Relaxed structures from a DFT study of interstitial O in a stack of amorphous ZrO2 between TiN(001) electrodes

They can include metastable forms and reference structures, such as a clean host or a free molecule. Learned potentials proposed many of the starting structures, and made any amorphous part.

A periodic cell (N65O105Ti65Zr52, net moment 0.9 μB), relaxed in r2SCAN:
287
Lattice="10.79 0 0 0 10.79 0 -0.0182 1.309 27.4217" pbc="T T T"
N 3.295 1.704 0.02
Ti 9.576 2.96 0.025
N 0.801 3.357 0.049
Ti 2.823 3.776 0.037
Ti 6.988 4.644 0.019
Ti 4.516 6.264 0.047
Ti 3.706 10.452 0.046
N 5.777 0.044 0.086
Ti 7.804 0.405 0.075
Ti 1.299 1.289 0.071
Ti 5.293 2.083 0.06
Ti 0.418 5.414 0.056
N 2.446 5.842 0.085
N 6.602 6.666 0.058
Ti 8.656 7.067 0.058
Ti 2.059 7.943 0.099
Ti 6.153 8.729 0.102
Ti 10.405 9.58 0.077
N 1.634 10.008 0.122
N 7.854 0.451 2.132
Ti 9.938 0.872 2.068
Ti 3.291 1.697 2.149
N 5.357 2.119 2.131
Ti 7.43 2.518 2.067
N 9.509 2.94 2.1
N 2.869 3.773 2.122
Ti 4.945 4.199 2.093
N 7.017 4.596 2.089
Ti 9.081 5 2.075
N 0.377 5.43 2.122
N 4.527 6.263 2.132
N 8.682 7.086 2.112
Ti 10.773 7.514 2.128
Ti 4.109 8.344 2.133
Ti 8.258 9.172 2.095
N 10.343 9.584 2.14
N 1.218 1.288 2.152
Ti 0.794 3.359 2.155
Ti 2.459 5.841 2.168
Ti 6.601 6.66 2.15
N 2.041 7.926 2.16
N 6.189 8.752 2.152
Ti 1.624 10.007 2.188
N 3.704 10.421 2.156
Ti 5.78 10.842 2.165
Ti 7.866 0.457 4.24
Ti 5.365 2.12 4.247
N 7.438 2.527 4.21
Ti 9.506 2.937 4.23
N 4.945 4.189 4.228
Ti 7.021 4.594 4.212
N 9.094 5.016 4.216
Ti 0.366 5.432 4.235
N 2.455 5.853 4.246
Ti 4.53 6.265 4.244
N 6.605 6.678 4.232
Ti 8.687 7.091 4.216
N 10.754 7.512 4.235
Ti 2.046 7.929 4.248
Ti 6.194 8.76 4.243
N 8.27 9.168 4.236
Ti 10.33 9.594 4.249
N 9.927 0.871 4.252
Ti 1.2 1.291 4.265
N 3.287 1.702 4.267
N 0.791 3.362 4.257
Ti 2.879 3.771 4.256
N 4.118 8.342 4.261
N 1.628 10.001 4.274
Ti 3.707 10.417 4.282
N 5.782 10.828 4.262
Ti 7.447 2.524 6.337
N 2.868 3.787 6.348
N 7.022 4.601 6.323
Ti 9.077 5.021 6.342
Ti 2.452 5.87 6.324
Ti 6.608 6.688 6.311
N 8.681 7.094 6.341
Ti 10.754 7.521 6.333
N 7.86 0.45 6.374
Ti 9.934 0.871 6.435
N 1.206 1.291 6.36
Ti 3.276 1.687 6.402
N 5.369 2.113 6.362
N 9.509 2.948 6.362
Ti 0.788 3.376 6.362
Ti 4.957 4.193 6.373
N 0.372 5.447 6.35
N 4.531 6.271 6.356
N 2.046 7.933 6.392
Ti 4.129 8.343 6.382
N 6.196 8.758 6.375
Ti 8.265 9.155 6.359
N 10.341 9.586 6.378
Ti 1.624 10.003 6.374
N 3.708 10.408 6.375
Ti 5.792 10.831 6.366
Ti 1.137 1.286 8.408
Ti 5.454 2.088 8.418
N 7.438 2.516 8.435
Ti 2.862 3.869 8.384
Ti 7.011 4.609 8.406
Ti 0.374 5.516 8.429
N 2.448 5.863 8.434
Ti 4.537 6.344 8.446
N 6.606 6.688 8.378
Ti 8.641 7.094 8.426
N 10.758 7.523 8.434
Ti 3.726 10.311 8.419
Ti 7.861 0.429 8.453
N 3.281 1.668 8.451
Ti 9.455 2.972 8.463
N 0.809 3.41 8.506
N 4.945 4.2 8.52
N 9.06 5.027 8.49
Ti 2.045 7.909 8.527
N 4.144 8.335 8.54
Ti 6.231 8.749 8.471
N 8.27 9.14 8.479
Ti 10.357 9.511 8.45
N 1.623 10.008 8.501
N 5.804 10.832 8.532
N 9.91 0.857 8.631
O 2.996 3.609 10.426
O 6.989 4.567 10.412
O 0.124 5.504 10.41
O 9.6 3.032 10.512
O 4.593 6.331 10.525
O 8.564 6.99 10.458
Zr 3.155 1.5 10.569
O 1.103 1.618 10.608
O 5.21 2.102 10.585
O 2.247 7.982 10.574
O 6.242 8.837 10.606
O 10.133 9.48 10.614
O 3.971 10.379 10.638
O 7.926 10.969 10.701
Zr 5.001 4.376 10.784
Zr 9.976 0.847 10.928
Zr 0.939 3.829 11.021
Zr 8.899 5.058 11.024
Zr 4.249 8.24 11.343
Zr 5.968 11.051 11.3
Zr 8.203 8.693 11.425
Zr 0.807 8.589 11.852
O 2.017 4.642 12.471
O 0.641 10.502 12.549
O 3.168 1.532 12.658
O 10.322 4.272 12.658
O 10.071 7.637 12.67
O 9.554 1.569 12.781
O 5.242 4.228 12.832
O 7.875 4.802 12.845
O 5.468 9.76 12.815
O 4.727 7.143 13.032
O 7.479 7.465 13.025
O 2.707 8.813 12.973
O 6.197 1.358 13.097
O 8.42 9.862 13.259
Zr 6.309 5.931 13.75
Zr 8.831 3.237 13.755
Zr 2.379 10.774 13.781
Zr 4.593 2.52 13.879
Zr 1.091 4.659 14.164
Zr 9.797 11.051 14.387
Zr 9.002 7.768 14.479
Zr 6.501 10.421 14.483
O 2.98 3.581 14.621
O 1.781 6.529 14.649
Zr 3.546 7.624 14.699
O 1.02 0.849 14.916
O 4.101 11.426 14.863
O 8.064 1.344 14.963
O 10.488 3.198 14.978
O 10.499 9.203 14.955
O 4.829 5.939 15.186
O 10.06 6.034 15.342
O 7.844 3.892 15.364
O 7.454 6.562 15.488
O 5.127 8.87 15.507
O 2.477 9.446 15.511
O 7.78 9.111 15.583
O 5.298 3.067 15.726
Zr 3.768 4.563 16.228
O 1.578 4.445 16.391
O 6.119 11.201 16.476
O 10.051 11.371 16.548
Zr 7.117 2.33 16.635
O 3.092 6.895 16.735
Zr 0.648 9.882 16.721
Zr 4.001 10.434 16.676
Zr 0.311 2.38 16.762
Zr 8.661 5.192 16.792
Zr 0.995 6.411 16.78
Zr 6.638 8.12 17.015
O 10.563 8 17.223
O 1.841 1.01 17.483
O 9.221 2.986 17.516
O 6.94 4.281 17.69
O 10.366 5.386 17.993
O 8.025 6.777 18.014
O 5.076 9.201 18.049
O 2.393 9.293 18.041
O 3.856 3.874 18.082
O 5.343 6.683 18.083
O 4.283 0.904 18.228
O 7.645 9.281 18.427
O 7.441 1.541 18.589
O 0.847 3.069 18.656
Zr 3.615 7.632 18.699
O 10.647 9.862 18.732
O 1.826 6.47 18.781
Zr 2.893 2.343 18.857
Zr 9.314 8.248 18.959
Zr 6.082 10.877 19.044
Zr 6.337 5.364 19.269
Zr 9.092 2.473 19.645
Zr 1.584 10.144 19.736
Zr 0.706 5.106 19.76
O 7.829 4.038 20.209
O 5.129 1.63 20.387
O 9.94 6.558 20.381
O 3.515 9.425 20.449
O 2.38 1.08 20.517
O 10.521 1.092 20.53
O 2.324 3.69 20.498
O 3.939 6.729 20.519
O 5.241 4.311 20.599
O 7.209 6.587 20.7
O 6.117 9.973 20.814
O 9.096 9.069 20.899
O 10.263 3.825 20.966
O 1.196 8.711 21.007
O 8 1.61 21.237
Zr 3.528 4.925 21.612
O 1.578 6.048 21.562
Zr 6.247 2.802 21.742
Zr 8.658 5.293 21.674
Zr 1.133 2.353 21.829
Zr 4.167 11.215 21.779
Zr 6.939 8.401 21.89
Zr 3.129 8.04 22.035
Zr 9.303 10.922 21.972
Zr 10.522 7.752 22.108
O 5.284 7.907 22.619
O 5.496 1.404 22.928
O 2.756 1.592 22.877
O 8.374 7.115 22.9
O 7.548 4.036 22.973
O 10.408 1.686 23.093
O 1.846 3.896 23.076
O 4.583 3.944 23.061
O 10.259 5.692 23.147
O 10.441 9.631 23.105
O 3.561 9.744 23.129
O 7.767 10.056 23.093
O 3.453 6.258 23.252
O 1.422 7.803 23.423
Zr 1.472 5.745 23.896
Zr 3.308 2.769 24.53
Zr 9.057 6.4 24.823
Zr 4.768 5.755 24.887
Zr 0.24 8.899 24.953
Zr 10.244 2.151 25.129
Zr 7.273 3.627 25.096
Zr 4.065 9.731 25.121
Zr 7.984 10.352 25.11
O 8.01 1.694 25.194
O 6.95 5.763 25.192
O 9.356 4.163 25.276
O 2.886 4.925 25.33
O 1.362 2.579 25.392
O 5.239 3.544 25.404
O 0.294 6.71 25.426
O 4.458 7.631 25.428
O 8.851 8.432 25.361
O 6.085 10.018 25.447
O 10.188 10.861 25.422
O 3.736 11.764 25.423
O 2.091 9.346 25.527
N 9.943 2.173 27.346
N 7.397 3.803 27.311
N 4.903 5.526 27.305
N 9.058 6.312 27.291
N 10.769 8.82 27.376
N 4.088 9.665 27.408
N 8.224 10.455 27.383

A periodic cell (N65O105Ti65Zr52, net moment 0.9 μB), relaxed in r2SCAN:
287
Lattice="10.79 0 0 0 10.79 0 -0.0182 1.309 27.4217" pbc="T T T"
N 3.294 1.704 0.018
Ti 9.576 2.96 0.022
N 0.8 3.356 0.047
Ti 2.822 3.775 0.034
Ti 6.988 4.644 0.017
Ti 4.515 6.266 0.046
Ti 3.705 10.452 0.045
N 5.776 0.044 0.083
Ti 7.803 0.405 0.073
Ti 1.298 1.288 0.069
Ti 5.293 2.082 0.057
Ti 0.418 5.414 0.054
N 2.445 5.841 0.083
N 6.601 6.666 0.056
Ti 8.655 7.066 0.056
Ti 2.058 7.943 0.097
Ti 6.152 8.729 0.1
Ti 10.404 9.579 0.075
N 1.633 10.008 0.12
N 7.853 0.451 2.129
Ti 9.937 0.872 2.066
N 1.217 1.288 2.15
Ti 3.291 1.697 2.147
N 5.356 2.118 2.128
Ti 7.429 2.517 2.064
N 9.508 2.939 2.097
N 2.868 3.772 2.12
Ti 4.944 4.198 2.089
N 7.016 4.596 2.087
Ti 9.081 4.999 2.072
N 0.376 5.429 2.119
N 4.526 6.263 2.13
Ti 6.6 6.66 2.148
N 8.682 7.085 2.11
Ti 10.772 7.513 2.126
Ti 4.108 8.344 2.131
N 6.189 8.752 2.149
Ti 8.258 9.172 2.093
N 10.342 9.584 2.138
Ti 0.794 3.358 2.153
Ti 2.457 5.84 2.166
N 2.041 7.926 2.158
Ti 1.622 10.007 2.186
N 3.703 10.421 2.153
Ti 5.779 10.842 2.163
Ti 7.866 0.456 4.238
N 9.926 0.87 4.25
Ti 5.364 2.119 4.245
N 7.437 2.526 4.208
Ti 9.506 2.936 4.228
N 4.945 4.189 4.226
Ti 7.02 4.594 4.21
N 9.093 5.016 4.214
Ti 0.365 5.431 4.232
N 2.454 5.853 4.244
Ti 4.529 6.265 4.242
N 6.605 6.677 4.229
Ti 8.686 7.091 4.213
N 10.754 7.512 4.233
Ti 2.046 7.929 4.246
Ti 6.192 8.759 4.24
N 8.269 9.168 4.234
Ti 10.329 9.593 4.246
Ti 1.199 1.291 4.263
N 3.286 1.702 4.264
N 0.79 3.362 4.254
Ti 2.878 3.771 4.254
N 4.117 8.341 4.258
N 1.627 10.001 4.271
Ti 3.706 10.417 4.28
N 5.781 10.828 4.26
Ti 7.446 2.524 6.335
N 2.867 3.786 6.346
N 7.021 4.601 6.321
Ti 9.076 5.021 6.339
N 0.371 5.446 6.348
Ti 2.451 5.87 6.322
Ti 6.607 6.688 6.308
N 8.68 7.093 6.339
Ti 10.753 7.521 6.331
N 7.859 0.449 6.371
Ti 9.933 0.87 6.433
N 1.205 1.291 6.358
Ti 3.275 1.687 6.4
N 5.368 2.112 6.36
N 9.508 2.948 6.36
Ti 0.787 3.375 6.359
Ti 4.956 4.193 6.372
N 4.53 6.27 6.354
N 2.045 7.933 6.39
Ti 4.128 8.343 6.379
N 6.195 8.757 6.372
Ti 8.264 9.154 6.356
N 10.34 9.585 6.376
Ti 1.624 10.002 6.371
N 3.707 10.408 6.372
Ti 5.791 10.831 6.363
Ti 1.136 1.286 8.405
N 3.28 1.667 8.449
Ti 5.453 2.087 8.416
N 7.437 2.515 8.432
Ti 2.861 3.869 8.382
Ti 7.01 4.608 8.403
Ti 0.373 5.515 8.426
N 2.447 5.862 8.431
Ti 4.537 6.343 8.444
N 6.605 6.688 8.376
Ti 8.64 7.093 8.424
N 10.757 7.522 8.431
Ti 10.356 9.51 8.448
Ti 3.725 10.31 8.417
Ti 7.86 0.429 8.45
Ti 9.454 2.971 8.461
N 0.809 3.41 8.504
N 4.944 4.2 8.518
N 9.06 5.026 8.488
Ti 2.044 7.909 8.524
N 4.143 8.335 8.537
Ti 6.23 8.749 8.469
N 8.269 9.14 8.476
N 1.622 10.007 8.499
N 5.803 10.832 8.53
N 9.909 0.857 8.629
O 2.995 3.609 10.424
O 6.988 4.566 10.409
O 0.122 5.504 10.408
O 9.599 3.031 10.509
O 4.592 6.331 10.523
O 8.563 6.99 10.456
Zr 3.155 1.5 10.568
O 1.102 1.617 10.605
O 5.21 2.103 10.582
O 2.246 7.982 10.572
O 6.241 8.837 10.604
O 10.131 9.479 10.611
O 3.971 10.379 10.636
O 7.925 10.969 10.698
Zr 5 4.376 10.782
Zr 9.976 0.845 10.927
Zr 0.937 3.828 11.019
Zr 8.898 5.058 11.021
Zr 4.248 8.24 11.342
Zr 5.967 11.052 11.298
Zr 8.202 8.693 11.423
Zr 0.806 8.588 11.85
O 2.015 4.64 12.469
O 0.639 10.502 12.546
O 3.166 1.532 12.656
O 10.319 4.273 12.655
O 10.07 7.636 12.667
O 9.553 1.569 12.778
O 5.24 4.228 12.83
O 7.873 4.802 12.841
O 5.468 9.76 12.813
O 4.725 7.143 13.03
O 7.478 7.465 13.023
O 2.705 8.813 12.971
O 6.195 1.359 13.095
O 8.419 9.861 13.256
Zr 6.308 5.931 13.748
Zr 8.829 3.237 13.752
Zr 2.377 10.774 13.779
Zr 4.591 2.521 13.877
Zr 1.089 4.66 14.161
Zr 9.795 11.05 14.384
Zr 9.001 7.768 14.477
Zr 6.499 10.422 14.481
O 2.978 3.58 14.619
O 1.78 6.528 14.647
Zr 3.545 7.623 14.697
O 1.017 0.85 14.911
O 4.101 11.424 14.86
O 8.062 1.343 14.96
O 10.484 3.199 14.975
O 10.498 9.203 14.953
O 4.827 5.939 15.184
O 10.059 6.033 15.34
O 7.841 3.892 15.361
O 7.453 6.562 15.486
O 5.126 8.87 15.505
O 2.474 9.446 15.509
O 7.778 9.111 15.58
O 5.295 3.067 15.724
Zr 3.766 4.563 16.226
O 1.575 4.445 16.389
O 6.117 11.201 16.474
O 10.05 11.371 16.545
Zr 7.116 2.33 16.634
O 3.09 6.895 16.734
Zr 0.646 9.882 16.718
Zr 4 10.433 16.674
Zr 0.308 2.381 16.759
Zr 8.66 5.191 16.79
Zr 0.994 6.411 16.779
Zr 6.636 8.119 17.012
O 10.562 7.999 17.221
O 1.841 1.012 17.476
O 9.218 2.987 17.511
O 6.938 4.281 17.687
O 10.365 5.385 17.991
O 8.024 6.776 18.012
O 5.075 9.201 18.047
O 2.39 9.294 18.039
O 3.85 3.872 18.079
O 5.342 6.684 18.081
O 4.282 0.903 18.226
O 7.644 9.279 18.424
O 7.441 1.541 18.587
O 0.84 3.065 18.655
Zr 3.614 7.632 18.699
O 10.645 9.862 18.729
O 1.825 6.469 18.779
Zr 2.889 2.34 18.852
Zr 9.313 8.246 18.957
Zr 6.082 10.877 19.04
Zr 6.337 5.365 19.266
Zr 9.094 2.473 19.642
Zr 1.581 10.14 19.736
Zr 0.705 5.104 19.759
O 7.831 4.038 20.205
O 5.13 1.627 20.384
O 9.94 6.555 20.38
O 3.513 9.416 20.444
O 2.381 1.076 20.513
O 10.523 1.088 20.529
O 2.322 3.686 20.494
O 3.94 6.725 20.516
O 5.242 4.309 20.593
O 7.209 6.586 20.699
O 6.114 9.971 20.811
O 9.095 9.067 20.897
O 10.262 3.824 20.965
O 1.195 8.707 21.005
O 8.002 1.609 21.234
Zr 3.529 4.92 21.608
O 1.58 6.044 21.56
Zr 6.242 2.799 21.74
Zr 8.657 5.29 21.672
Zr 1.134 2.349 21.826
Zr 4.169 11.209 21.774
Zr 6.939 8.4 21.887
Zr 3.13 8.034 22.033
Zr 9.303 10.921 21.97
Zr 10.521 7.749 22.107
O 5.283 7.907 22.615
O 5.498 1.392 22.923
O 2.755 1.585 22.874
O 8.374 7.113 22.899
O 4.581 3.922 23.047
O 7.546 4.034 22.971
O 10.407 1.684 23.091
O 1.846 3.892 23.074
O 10.259 5.69 23.146
O 10.441 9.628 23.103
O 3.559 9.74 23.126
O 7.767 10.054 23.091
O 3.458 6.25 23.25
O 1.424 7.799 23.421
Zr 1.473 5.742 23.893
Zr 3.308 2.767 24.525
Zr 9.058 6.399 24.82
Zr 4.769 5.758 24.895
Zr 0.24 8.897 24.951
Zr 10.244 2.15 25.126
Zr 7.273 3.626 25.092
Zr 4.064 9.732 25.117
Zr 7.984 10.351 25.108
O 8.009 1.693 25.192
O 6.95 5.763 25.191
O 9.356 4.162 25.274
O 2.885 4.923 25.328
O 1.361 2.577 25.389
O 5.239 3.543 25.399
O 0.294 6.708 25.424
O 4.457 7.634 25.426
O 8.85 8.431 25.359
O 6.084 10.018 25.445
O 10.187 10.86 25.42
O 3.735 11.763 25.421
O 2.091 9.347 25.524
N 9.942 2.172 27.344
N 7.396 3.803 27.309
N 4.902 5.527 27.3
N 9.057 6.311 27.289
N 10.769 8.819 27.374
N 4.087 9.666 27.406
N 8.224 10.454 27.381

A periodic cell (N65O105Ti65Zr52, net moment 0.9 μB), relaxed in r2SCAN:
287
Lattice="10.79 0 0 0 10.79 0 -0.0182 1.309 27.4217" pbc="T T T"
N 3.303 1.683 0.013
Ti 9.584 2.939 0.021
N 0.808 3.337 0.041
Ti 2.831 3.754 0.035
Ti 6.991 4.626 0.019
Ti 4.525 6.241 0.042
Ti 3.713 10.431 0.044
N 5.784 0.023 0.086
Ti 7.806 0.383 0.074
Ti 1.306 1.271 0.065
Ti 5.299 2.065 0.06
Ti 0.423 5.394 0.054
N 2.453 5.823 0.085
N 6.606 6.647 0.059
Ti 8.661 7.049 0.058
Ti 2.068 7.921 0.095
Ti 6.158 8.705 0.103
Ti 10.412 9.565 0.077
N 1.64 9.986 0.122
N 7.858 0.429 2.126
Ti 9.944 0.849 2.063
N 1.225 1.266 2.142
Ti 3.299 1.674 2.141
N 5.362 2.097 2.129
Ti 7.431 2.497 2.068
N 9.516 2.919 2.088
N 2.877 3.751 2.122
Ti 4.948 4.177 2.098
N 7.023 4.575 2.087
Ti 9.087 4.98 2.064
N 0.384 5.409 2.116
N 4.534 6.241 2.136
N 8.688 7.064 2.111
Ti 10.782 7.488 2.129
Ti 4.115 8.318 2.138
Ti 8.262 9.148 2.095
N 10.349 9.559 2.135
Ti 0.805 3.341 2.151
Ti 2.468 5.822 2.159
Ti 6.605 6.636 2.152
N 2.049 7.903 2.163
N 6.194 8.729 2.154
Ti 1.633 9.983 2.187
N 3.711 10.398 2.154
Ti 5.784 10.82 2.166
Ti 7.868 0.429 4.234
N 9.93 0.843 4.234
Ti 5.364 2.095 4.244
N 7.443 2.502 4.204
Ti 9.512 2.914 4.202
N 0.798 3.334 4.233
Ti 2.885 3.746 4.249
N 4.953 4.166 4.232
Ti 7.033 4.576 4.209
N 9.101 4.993 4.204
Ti 0.374 5.41 4.226
N 6.612 6.655 4.236
Ti 8.688 7.065 4.21
N 10.761 7.486 4.232
Ti 6.197 8.734 4.248
N 8.275 9.145 4.237
Ti 10.334 9.566 4.236
Ti 1.213 1.258 4.254
N 3.295 1.676 4.262
N 2.464 5.828 4.254
Ti 4.538 6.241 4.26
Ti 2.058 7.905 4.26
N 4.125 8.318 4.266
N 1.634 9.975 4.264
Ti 3.716 10.393 4.28
N 5.785 10.805 4.264
N 1.21 1.255 6.343
Ti 7.448 2.493 6.322
N 9.514 2.917 6.337
Ti 0.792 3.328 6.311
N 2.877 3.752 6.337
N 7.035 4.58 6.315
Ti 9.099 4.993 6.33
N 0.381 5.413 6.33
Ti 6.617 6.67 6.316
N 8.688 7.068 6.346
Ti 10.754 7.499 6.327
N 7.861 0.423 6.366
Ti 9.923 0.84 6.397
Ti 3.285 1.678 6.407
N 5.373 2.089 6.359
Ti 4.975 4.172 6.379
Ti 2.457 5.821 6.369
N 4.542 6.246 6.366
N 2.053 7.903 6.379
Ti 4.139 8.317 6.393
N 6.202 8.735 6.381
Ti 8.274 9.135 6.361
N 10.344 9.558 6.373
Ti 1.625 9.969 6.352
N 3.714 10.387 6.391
Ti 5.802 10.809 6.369
Ti 7.863 0.405 8.449
Ti 1.141 1.231 8.396
Ti 5.45 2.086 8.408
N 7.441 2.491 8.4
N 0.8 3.341 8.386
Ti 2.818 3.743 8.375
Ti 7.093 4.594 8.387
Ti 0.324 5.42 8.396
Ti 4.597 6.31 8.431
N 6.617 6.668 8.404
N 10.764 7.497 8.406
Ti 2.047 7.943 8.437
N 3.277 1.665 8.489
Ti 9.506 2.934 8.454
N 4.984 4.178 8.512
N 9.11 5.001 8.496
N 2.447 5.822 8.48
Ti 8.657 7.079 8.459
Ti 6.218 8.73 8.478
N 8.276 9.119 8.491
Ti 10.352 9.499 8.456
N 1.623 9.959 8.475
Ti 3.723 10.335 8.461
N 5.809 10.823 8.545
N 9.899 0.835 8.583
N 4.141 8.321 8.559
O 7.133 4.6 10.392
O 0.299 5.498 10.405
O 1.114 1.27 10.486
O 9.46 2.957 10.475
O 3.053 3.753 10.535
O 8.651 6.967 10.486
Zr 3.049 1.656 10.638
O 5.231 2.137 10.585
O 4.43 6.239 10.575
O 2.226 7.845 10.64
O 6.244 8.82 10.624
O 10.162 9.521 10.613
O 3.941 10.456 10.647
Zr 2.263 5.684 10.748
O 7.92 10.96 10.688
Zr 5.247 4.277 10.763
Zr 9.947 1 10.936
Zr 9.165 4.984 11.038
Zr 5.963 11.091 11.287
Zr 4.326 8.357 11.422
Zr 8.254 8.688 11.417
Zr 0.776 8.709 11.895
O 3.134 1.582 12.69
O 2.138 5.591 12.659
O 10.077 7.753 12.697
O 0.573 10.544 12.693
O 9.539 1.655 12.817
O 5.292 4.247 12.824
O 10.361 4.472 12.771
O 7.909 4.852 12.806
O 5.437 9.791 12.796
O 4.776 7.212 13.032
O 7.504 7.506 13.043
O 2.73 8.904 12.965
O 6.147 1.376 13.092
O 8.385 9.918 13.276
Zr 6.352 5.953 13.748
Zr 8.903 3.356 13.772
Zr 2.354 10.838 13.834
Zr 4.573 2.576 13.889
Zr 1.065 4.852 14.162
Zr 9.771 11.107 14.398
O 2.958 3.737 14.495
Zr 8.988 7.818 14.519
Zr 6.498 10.46 14.486
Zr 3.531 7.653 14.702
O 1.669 6.743 14.833
O 4.064 11.495 14.897
O 1.003 0.913 14.992
O 8.03 1.366 14.984
O 10.519 3.275 15.017
O 10.455 9.262 14.998
O 4.806 5.974 15.15
O 7.821 3.936 15.36
O 10.032 6.058 15.358
O 7.436 6.596 15.504
O 5.097 8.906 15.506
O 2.458 9.492 15.525
O 7.752 9.141 15.603
O 5.253 3.112 15.728
Zr 3.741 4.621 16.218
O 1.594 4.526 16.369
O 6.098 11.232 16.472
Zr 7.1 2.363 16.63
O 10.022 11.419 16.588
Zr 0.623 9.928 16.737
Zr 3.986 10.462 16.687
Zr 0.309 2.403 16.753
Zr 8.668 5.208 16.808
Zr 1.006 6.478 16.849
O 3.14 6.9 16.782
Zr 6.624 8.135 17.027
O 10.527 8.037 17.238
O 1.843 1.02 17.512
O 9.211 3.032 17.519
O 6.926 4.302 17.694
O 10.369 5.41 18.02
O 8.024 6.794 18.023
O 2.377 9.297 18.047
O 3.835 3.9 18.069
O 5.36 6.712 18.114
O 5.071 9.226 18.054
O 4.289 0.926 18.243
O 7.634 9.299 18.439
O 7.442 1.56 18.581
O 0.856 3.1 18.648
Zr 3.629 7.66 18.726
O 1.828 6.509 18.827
O 10.637 9.883 18.755
Zr 2.893 2.365 18.858
Zr 9.301 8.263 18.97
Zr 6.087 10.895 19.046
Zr 6.331 5.371 19.279
Zr 9.093 2.485 19.636
Zr 1.582 10.156 19.739
Zr 0.706 5.115 19.773
O 7.828 4.043 20.214
O 5.146 1.633 20.395
O 9.936 6.568 20.398
O 3.511 9.411 20.444
O 2.393 1.087 20.523
O 10.528 1.109 20.535
O 2.325 3.697 20.507
O 3.951 6.731 20.541
O 5.237 4.304 20.607
O 7.205 6.591 20.713
O 6.1 9.98 20.823
O 9.089 9.079 20.91
O 10.263 3.834 20.968
O 1.189 8.734 21.028
O 8.001 1.611 21.231
Zr 3.53 4.934 21.622
O 1.583 6.058 21.577
Zr 6.26 2.807 21.74
Zr 8.659 5.301 21.677
Zr 1.14 2.356 21.832
Zr 4.18 11.218 21.777
Zr 6.933 8.409 21.898
Zr 3.116 8.043 22.039
Zr 9.307 10.929 21.971
Zr 10.516 7.761 22.118
O 5.284 7.922 22.642
O 5.491 1.424 22.936
O 2.766 1.598 22.879
O 8.372 7.118 22.909
O 7.558 4.032 22.977
O 10.414 1.683 23.096
O 1.85 3.897 23.082
O 4.595 3.985 23.089
O 10.424 9.631 23.121
O 3.553 9.752 23.127
O 7.761 10.068 23.093
O 10.258 5.693 23.151
O 3.447 6.269 23.262
O 1.415 7.806 23.431
Zr 1.472 5.744 23.899
Zr 3.315 2.755 24.537
Zr 9.056 6.389 24.827
Zr 4.77 5.729 24.871
Zr 0.242 8.89 24.961
Zr 10.249 2.139 25.131
Zr 7.278 3.611 25.092
Zr 4.074 9.707 25.112
Zr 7.99 10.338 25.108
O 8.015 1.679 25.195
O 6.952 5.745 25.195
O 9.36 4.147 25.274
O 2.891 4.913 25.333
O 1.371 2.56 25.39
O 5.245 3.524 25.409
O 0.295 6.699 25.429
O 4.465 7.61 25.433
O 8.852 8.419 25.364
O 6.091 9.999 25.449
O 10.192 10.849 25.427
O 3.744 11.741 25.425
O 2.1 9.329 25.529
N 9.948 2.155 27.345
N 7.402 3.781 27.308
N 4.909 5.504 27.309
N 9.062 6.293 27.286
N -0.013 8.802 27.375
N 4.095 9.643 27.41
N 8.23 10.437 27.384
